Relaxed structures from a DFT study of interstitial Cu at the Ga core of the 30° Shockley partial in GaAs (F-43m)

They can include metastable forms and reference structures, such as a clean host or a free molecule. Learned potentials proposed many of the starting structures, and made any amorphous part.

The defect in the perfect supercell (As288CuGa288, net moment 1 μB), relaxed in r2SCAN:
577
Lattice="20.8284 -19.6372 0 20.8284 19.6372 0 0 0 16.0337" pbc="T T T"
As 20.83 -17.181 0
Ga 23.145 -16.364 0
As 16.2 -13.906 0
As 23.142 -13.91 0
Ga 18.515 -13.089 0
Ga 25.456 -13.093 0
As 11.571 -10.635 -0.001
As 18.514 -10.635 0
As 25.454 -10.639 0.001
Ga 13.885 -9.817 0
Ga 20.828 -9.818 0.001
Ga 27.767 -9.822 0.002
As 13.886 -7.363 -0.001
As 20.827 -7.364 0
As 27.766 -7.367 0.002
Ga 30.078 -6.55 0.006
Ga 9.258 -6.545 0
Ga 16.2 -6.546 0
Ga 23.14 -6.545 0.001
As 9.258 -4.092 0
As 16.199 -4.092 -0.001
As 23.14 -4.091 0.001
As 30.065 -4.095 0.004
As 37.036 -4.095 0.01
Ga 4.637 -3.272 0.003
Ga 11.572 -3.274 0
Ga 18.512 -3.274 0
Ga 25.452 -3.272 0.003
As 4.632 -0.818 0
As 11.572 -0.82 0
As 18.514 -0.82 0.001
As 25.454 -0.818 0.002
As 32.397 -0.798 0.003
As 39.346 -0.815 0.001
Ga 0.005 0.003 0
Ga 6.946 -0.001 0
Ga 13.886 -0.003 0.001
Ga 20.827 -0.001 0.001
Ga 27.766 0.004 0.004
Ga 34.715 0.011 0.007
As 6.944 2.454 0
As 13.886 2.451 0
As 20.828 2.453 0
As 27.769 2.457 0.001
As 34.714 2.462 0.001
Ga 9.258 3.27 0.001
Ga 16.201 3.264 0.004
Ga 23.141 3.273 0.001
Ga 30.082 3.278 0.002
Ga 37.03 3.279 0.001
As 9.257 5.725 0.001
As 16.204 5.718 0.006
As 23.143 5.727 0
As 30.084 5.731 0
Ga 11.57 6.54 0.001
Ga 18.516 6.542 0.001
Ga 25.456 6.546 0.001
Ga 32.398 6.549 0.001
As 11.57 8.996 0.002
As 18.517 8.998 0.001
As 25.457 9.001 0
Ga 13.884 9.809 0.006
Ga 20.831 9.816 0.002
Ga 27.771 9.821 -0.001
As 13.893 12.267 0.011
As 20.832 12.272 0.001
As 27.772 12.275 -0.001
Ga 16.204 13.089 0.009
Ga 23.147 13.091 0
As 23.153 15.545 0.005
Ga 18.522 16.37 0.005
Ga 32.36 -3.245 0.061
Ga 19.673 -16.362 2.005
As 19.671 -13.908 2.004
As 26.614 -13.911 2.004
Ga 15.042 -13.088 2.004
Ga 21.986 -13.091 2.005
As 15.042 -10.635 2.004
As 21.985 -10.637 2.005
As 28.926 -10.639 2.005
Ga 10.414 -9.817 2.004
Ga 17.356 -9.817 2.004
Ga 24.298 -9.819 2.005
As 10.415 -7.364 2.003
As 17.356 -7.364 2.004
As 24.297 -7.365 2.005
As 31.239 -7.366 2.007
Ga 12.729 -6.545 2.004
Ga 19.67 -6.546 2.005
Ga 26.61 -6.546 2.006
Ga 33.551 -6.55 2.011
As 5.791 -4.092 2.006
As 12.729 -4.092 2.004
As 19.668 -4.092 2.004
As 26.606 -4.092 2.008
As 33.562 -4.094 2.017
Ga 8.104 -3.273 2.006
Ga 15.043 -3.274 2.004
Ga 21.98 -3.273 2.004
Ga 28.915 -3.27 2.012
Ga 35.873 -3.266 2.01
As 1.16 -0.817 2.004
As 8.102 -0.819 2.004
As 15.043 -0.82 2.004
As 21.984 -0.819 2.005
As 28.925 -0.816 2.007
As 35.872 -0.814 2.007
Ga 3.475 0.001 2.004
Ga 10.416 -0.002 2.005
Ga 17.357 -0.004 2.006
Ga 24.296 0.001 2.006
Ga 31.235 0.013 2.011
Ga 38.188 0.005 2.006
As 17.359 2.449 2.006
As 3.473 2.455 2.004
As 10.415 2.452 2.004
As 24.298 2.455 2.005
As 31.239 2.464 2.007
As 38.187 2.458 2.004
Ga 5.787 3.272 2.004
Ga 12.729 3.269 2.004
Ga 19.671 3.271 2.005
Ga 26.611 3.275 2.006
Ga 33.555 3.278 2.006
As 12.729 5.724 2.005
As 19.673 5.725 2.005
As 26.613 5.729 2.005
As 33.556 5.731 2.004
Ga 8.099 6.543 2.005
Ga 15.043 6.539 2.007
Ga 21.986 6.544 2.006
Ga 28.926 6.551 2.004
As 15.045 8.995 2.006
As 21.988 8.999 2.005
As 28.928 9.004 2.003
Ga 10.411 9.815 2.007
Ga 17.358 9.814 2.005
Ga 24.302 9.818 2.005
As 17.361 12.27 2.009
As 24.302 12.273 2.004
Ga 19.675 13.092 2.005
Ga 26.616 13.092 2.004
As 19.677 15.546 2.005
Ga 21.991 16.366 2.005
As 20.83 -17.181 4.008
Ga 23.145 -16.363 4.008
As 16.199 -13.907 4.008
As 23.143 -13.909 4.008
Ga 18.514 -13.09 4.008
Ga 25.457 -13.092 4.009
As 11.571 -10.635 4.008
As 18.513 -10.636 4.008
As 25.456 -10.637 4.009
Ga 13.885 -9.817 4.008
Ga 20.827 -9.818 4.009
Ga 27.769 -9.82 4.01
As 13.886 -7.363 4.008
As 20.827 -7.365 4.009
As 27.768 -7.365 4.01
Ga 9.258 -6.545 4.008
Ga 16.199 -6.545 4.009
Ga 23.14 -6.546 4.009
Ga 30.079 -6.545 4.01
As 9.261 -4.092 4.008
As 16.2 -4.092 4.008
As 23.135 -4.092 4.008
As 30.081 -4.091 4.011
As 37.032 -4.091 4.009
Ga 4.632 -3.272 4.008
Ga 11.574 -3.274 4.009
Ga 18.513 -3.275 4.01
Ga 25.445 -3.271 4.01
Ga 32.392 -3.267 4.011
As 4.631 -0.818 4.008
As 11.573 -0.82 4.008
As 18.515 -0.822 4.009
As 25.453 -0.817 4.009
As 32.397 -0.814 4.01
As 39.346 -0.816 4.007
Ga 0.004 0.003 4.008
Ga 6.945 -0.001 4.008
Ga 13.887 -0.002 4.008
Ga 20.827 -0.001 4.009
Ga 27.766 0.004 4.01
Ga 34.711 0.006 4.009
As 6.944 2.454 4.008
As 13.887 2.452 4.008
As 20.828 2.453 4.009
As 27.768 2.457 4.009
As 34.714 2.459 4.009
Ga 9.258 3.27 4.009
Ga 16.201 3.269 4.009
Ga 23.142 3.273 4.01
Ga 30.079 3.284 4.009
Ga 37.028 3.277 4.008
As 9.257 5.725 4.009
As 16.201 5.724 4.009
As 23.144 5.727 4.009
As 30.083 5.736 4.007
Ga 11.57 6.542 4.009
Ga 18.515 6.542 4.009
Ga 25.457 6.546 4.01
Ga 32.398 6.549 4.009
As 11.571 8.997 4.008
As 18.516 8.998 4.008
As 25.458 9 4.008
Ga 13.885 9.814 4.009
Ga 20.83 9.817 4.008
Ga 27.772 9.82 4.009
As 13.887 12.27 4.009
As 20.831 12.272 4.008
As 27.772 12.274 4.008
Ga 16.199 13.092 4.009
Ga 23.146 13.092 4.008
As 23.146 15.546 4.008
Ga 18.519 16.367 4.008
Ga 19.673 -16.361 6.012
As 19.671 -13.908 6.012
As 26.614 -13.911 6.012
Ga 15.042 -13.088 6.012
Ga 21.985 -13.091 6.012
As 15.043 -10.635 6.012
As 21.984 -10.637 6.013
As 28.926 -10.639 6.013
Ga 10.414 -9.817 6.013
Ga 17.357 -9.817 6.013
Ga 24.297 -9.819 6.013
As 10.415 -7.364 6.012
As 17.357 -7.363 6.012
As 24.297 -7.365 6.013
As 31.24 -7.368 6.012
Ga 33.552 -6.55 6.01
Ga 12.729 -6.546 6.013
Ga 19.67 -6.546 6.014
Ga 26.61 -6.546 6.013
As 5.79 -4.091 6.011
As 12.73 -4.092 6.013
As 19.67 -4.092 6.014
As 26.603 -4.092 6.011
As 33.562 -4.095 6.001
Ga 8.104 -3.273 6.011
Ga 15.043 -3.274 6.013
Ga 21.982 -3.273 6.014
Ga 28.911 -3.269 6.008
Ga 35.873 -3.265 6.009
As 1.16 -0.817 6.011
As 8.102 -0.819 6.012
As 15.043 -0.82 6.012
As 21.984 -0.819 6.013
As 28.925 -0.816 6.013
As 35.874 -0.814 6.01
Ga 3.475 0.001 6.012
Ga 10.416 -0.002 6.013
Ga 17.357 -0.004 6.013
Ga 24.297 0.001 6.014
Ga 31.233 0.015 6.007
Ga 38.189 0.006 6.009
As 17.359 2.45 6.011
As 3.473 2.455 6.012
As 10.415 2.453 6.012
As 24.299 2.455 6.013
As 31.239 2.466 6.01
As 38.186 2.459 6.011
Ga 5.787 3.272 6.012
Ga 12.729 3.269 6.012
Ga 19.671 3.27 6.013
Ga 26.611 3.275 6.014
Ga 33.555 3.278 6.012
As 12.729 5.724 6.012
As 19.672 5.725 6.013
As 26.614 5.728 6.013
As 33.556 5.731 6.012
Ga 8.099 6.543 6.013
Ga 15.043 6.54 6.013
Ga 21.986 6.544 6.013
Ga 28.926 6.55 6.013
As 15.045 8.996 6.011
As 21.988 8.999 6.011
As 28.928 9.002 6.013
Ga 10.411 9.813 6.011
Ga 17.358 9.814 6.011
Ga 24.301 9.818 6.012
As 17.361 12.27 6.008
As 24.302 12.273 6.012
Ga 19.675 13.092 6.011
Ga 26.616 13.092 6.012
As 19.676 15.546 6.011
Ga 21.991 16.366 6.012
Ga 32.353 -3.239 7.949
As 20.829 -17.18 8.016
Ga 23.144 -16.363 8.016
As 16.2 -13.906 8.016
As 23.142 -13.91 8.016
Ga 18.515 -13.088 8.016
Ga 25.456 -13.093 8.017
As 11.572 -10.635 8.016
As 18.514 -10.635 8.016
As 25.455 -10.638 8.016
Ga 13.886 -9.817 8.017
Ga 20.828 -9.818 8.017
Ga 27.767 -9.821 8.017
As 13.886 -7.364 8.017
As 20.828 -7.364 8.017
As 27.768 -7.366 8.017
Ga 30.08 -6.551 8.013
Ga 9.258 -6.546 8.017
Ga 16.2 -6.545 8.017
Ga 23.141 -6.545 8.017
As 9.259 -4.092 8.016
As 16.2 -4.092 8.017
As 23.14 -4.091 8.017
As 30.063 -4.096 8.013
As 37.035 -4.095 8.009
Ga 4.636 -3.272 8.015
Ga 11.572 -3.274 8.017
Ga 18.513 -3.274 8.018
Ga 25.451 -3.271 8.018
As 4.631 -0.818 8.015
As 11.572 -0.82 8.017
As 18.514 -0.82 8.018
As 25.455 -0.818 8.018
As 32.396 -0.795 8.012
As 39.346 -0.814 8.013
Ga 0.005 0.004 8.016
Ga 6.946 -0.001 8.016
Ga 13.886 -0.003 8.017
Ga 20.827 -0.001 8.018
Ga 27.766 0.003 8.017
Ga 34.716 0.008 8.011
As 6.944 2.454 8.016
As 13.886 2.451 8.016
As 20.828 2.453 8.017
As 27.769 2.457 8.018
As 34.714 2.46 8.016
Ga 9.258 3.27 8.017
Ga 16.201 3.265 8.016
Ga 23.141 3.273 8.018
Ga 30.081 3.278 8.017
Ga 37.029 3.279 8.016
As 9.256 5.725 8.017
As 16.203 5.719 8.014
As 23.143 5.727 8.017
As 30.084 5.731 8.016
Ga 11.571 6.538 8.017
Ga 18.515 6.542 8.017
Ga 25.456 6.546 8.018
Ga 32.398 6.549 8.017
As 11.57 8.995 8.015
As 18.517 8.997 8.015
As 25.457 9 8.017
Ga 13.883 9.809 8.014
Ga 20.831 9.817 8.016
Ga 27.771 9.82 8.017
As 13.892 12.268 8.011
As 20.832 12.272 8.014
As 27.772 12.274 8.016
Ga 16.205 13.088 8.011
Ga 23.147 13.092 8.016
As 23.151 15.546 8.013
Ga 18.521 16.371 8.012
Ga 19.674 -16.36 10.02
As 19.672 -13.907 10.02
As 26.613 -13.911 10.021
Ga 15.043 -13.088 10.02
Ga 21.986 -13.09 10.021
As 15.043 -10.635 10.021
As 21.985 -10.636 10.021
As 28.925 -10.64 10.021
Ga 10.414 -9.817 10.021
Ga 17.357 -9.817 10.021
Ga 24.299 -9.819 10.021
As 10.415 -7.364 10.02
As 17.357 -7.363 10.021
As 24.298 -7.364 10.021
As 31.231 -7.369 10.026
Ga 33.543 -6.564 10.001
Ga 12.729 -6.546 10.021
Ga 19.671 -6.546 10.022
Ga 26.61 -6.546 10.021
As 5.789 -4.091 10.02
As 12.729 -4.092 10.021
As 19.67 -4.092 10.021
As 26.609 -4.092 10.021
As 33.534 -4.072 9.982
Ga 8.102 -3.274 10.021
Ga 15.043 -3.274 10.021
Ga 21.983 -3.273 10.022
Ga 28.918 -3.268 10.022
Ga 35.886 -3.249 9.999
As 1.161 -0.815 10.02
As 8.101 -0.82 10.02
As 15.043 -0.82 10.021
As 21.985 -0.819 10.022
As 28.924 -0.815 10.023
As 35.87 -0.803 10.024
Ga 3.476 0.002 10.02
Ga 10.415 -0.003 10.021
Ga 17.357 -0.003 10.022
Ga 24.297 0.001 10.022
Ga 31.234 0.01 10.021
Ga 38.191 0.008 10.015
As 3.473 2.456 10.02
As 10.414 2.451 10.021
As 17.358 2.451 10.021
As 24.299 2.455 10.022
As 31.241 2.461 10.02
As 38.187 2.46 10.02
Ga 5.787 3.272 10.02
Ga 12.728 3.267 10.021
Ga 19.671 3.27 10.021
Ga 26.611 3.274 10.022
Ga 33.555 3.278 10.02
As 12.727 5.722 10.021
As 19.672 5.726 10.021
As 26.613 5.728 10.021
As 33.557 5.731 10.021
Ga 8.098 6.542 10.021
Ga 15.044 6.529 10.018
Ga 21.986 6.544 10.022
Ga 28.927 6.549 10.021
As 15.052 8.983 10.008
As 21.988 8.999 10.02
As 28.928 9.002 10.02
Ga 10.41 9.81 10.016
Ga 17.363 9.811 10.021
Ga 24.301 9.818 10.021
As 17.363 12.269 10.012
As 24.302 12.273 10.02
Ga 19.68 13.089 10.02
Ga 26.616 13.092 10.02
As 19.688 15.544 10.007
Ga 22.001 16.368 10.017
As 20.834 -17.172 12.024
Ga 23.148 -16.359 12.026
As 16.201 -13.906 12.024
As 23.145 -13.906 12.025
Ga 18.515 -13.089 12.025
Ga 25.458 -13.091 12.026
As 11.571 -10.635 12.025
As 18.514 -10.635 12.025
As 25.456 -10.637 12.025
Ga 13.885 -9.817 12.025
Ga 20.828 -9.818 12.026
Ga 27.769 -9.822 12.027
As 13.886 -7.364 12.025
As 20.828 -7.364 12.025
As 27.764 -7.367 12.026
Ga 9.258 -6.545 12.025
Ga 16.2 -6.545 12.025
Ga 23.141 -6.546 12.026
Ga 30.073 -6.548 12.028
Cu 34.725 -4.923 12.021
As 9.259 -4.092 12.025
As 16.2 -4.092 12.025
As 23.14 -4.092 12.026
As 30.071 -4.095 12.027
As 37.081 -4.07 12.025
Ga 4.632 -3.273 12.025
Ga 11.572 -3.274 12.025
Ga 18.513 -3.274 12.026
Ga 25.452 -3.272 12.026
Ga 32.367 -3.248 12.025
As 4.629 -0.82 12.024
As 11.572 -0.82 12.025
As 18.514 -0.82 12.026
As 25.454 -0.818 12.026
As 32.4 -0.801 12.026
As 39.352 -0.795 12.024
Ga 0.013 0.014 12.025
Ga 6.943 -0.003 12.025
Ga 13.886 -0.003 12.025
Ga 20.827 -0.001 12.026
Ga 27.766 0.004 12.027
Ga 34.713 0.015 12.028
As 6.94 2.45 12.025
As 13.886 2.452 12.025
As 20.828 2.453 12.026
As 27.769 2.457 12.026
As 34.714 2.465 12.025
Ga 9.254 3.264 12.026
Ga 16.2 3.267 12.026
Ga 23.142 3.272 12.027
Ga 30.082 3.278 12.025
Ga 37.031 3.279 12.025
As 9.249 5.718 12.025
As 16.201 5.722 12.027
As 23.143 5.727 12.026
As 30.084 5.731 12.025
Ga 11.562 6.527 12.026
Ga 18.515 6.54 12.026
Ga 25.457 6.546 12.026
Ga 32.398 6.548 12.025
As 11.553 8.982 12.025
As 18.518 8.996 12.025
As 25.458 9 12.025
Ga 13.884 9.721 12.028
Ga 20.832 9.815 12.025
Ga 27.771 9.82 12.025
As 13.886 12.213 12.025
As 20.833 12.27 12.024
As 27.772 12.274 12.024
Ga 16.226 13.073 12.026
Ga 23.148 13.092 12.025
As 23.146 15.546 12.025
Ga 18.604 16.398 12.028
Ga 19.675 -16.359 14.03
As 19.672 -13.907 14.029
As 26.613 -13.912 14.03
Ga 15.043 -13.089 14.029
Ga 21.987 -13.09 14.03
As 15.043 -10.635 14.029
As 21.985 -10.636 14.03
As 28.925 -10.642 14.031
Ga 10.414 -9.817 14.029
Ga 17.357 -9.818 14.029
Ga 24.299 -9.819 14.03
As 10.415 -7.363 14.029
As 17.357 -7.364 14.029
As 24.298 -7.364 14.031
As 31.229 -7.37 14.029
Ga 12.729 -6.545 14.029
Ga 19.671 -6.546 14.03
Ga 26.61 -6.545 14.032
As 5.788 -4.09 14.029
As 12.729 -4.092 14.029
As 19.67 -4.092 14.03
As 26.608 -4.091 14.031
Ga 8.102 -3.274 14.029
Ga 15.042 -3.274 14.029
Ga 21.983 -3.273 14.03
Ga 28.917 -3.267 14.032
As 1.161 -0.816 14.03
As 8.101 -0.82 14.029
As 15.043 -0.82 14.029
As 21.984 -0.819 14.03
As 28.924 -0.814 14.032
As 35.872 -0.8 14.029
Ga 3.476 0.001 14.03
Ga 10.415 -0.003 14.03
Ga 17.357 -0.003 14.03
Ga 24.297 0.001 14.031
Ga 31.233 0.01 14.032
Ga 38.192 0.01 14.034
As 3.473 2.455 14.029
As 10.414 2.451 14.029
As 17.357 2.451 14.03
As 24.299 2.455 14.031
As 31.24 2.462 14.03
As 38.188 2.461 14.029
Ga 5.787 3.271 14.03
Ga 12.728 3.267 14.03
Ga 19.671 3.27 14.03
Ga 26.612 3.275 14.031
Ga 33.555 3.279 14.032
As 12.728 5.722 14.03
As 19.672 5.725 14.03
As 26.614 5.729 14.03
As 33.556 5.731 14.03
Ga 8.097 6.541 14.031
Ga 15.046 6.527 14.038
Ga 21.986 6.544 14.03
Ga 28.927 6.549 14.03
As 15.053 8.982 14.044
As 21.987 8.999 14.03
As 28.928 9.002 14.029
Ga 10.409 9.81 14.034
Ga 17.363 9.812 14.03
Ga 24.301 9.818 14.03
As 17.362 12.27 14.04
As 24.302 12.273 14.029
Ga 19.68 13.088 14.028
Ga 26.616 13.093 14.029
As 19.691 15.542 14.044
Ga 22.003 16.367 14.036
Ga 33.542 -6.568 14.054
As 33.538 -4.075 14.061
Ga 35.887 -3.247 14.054
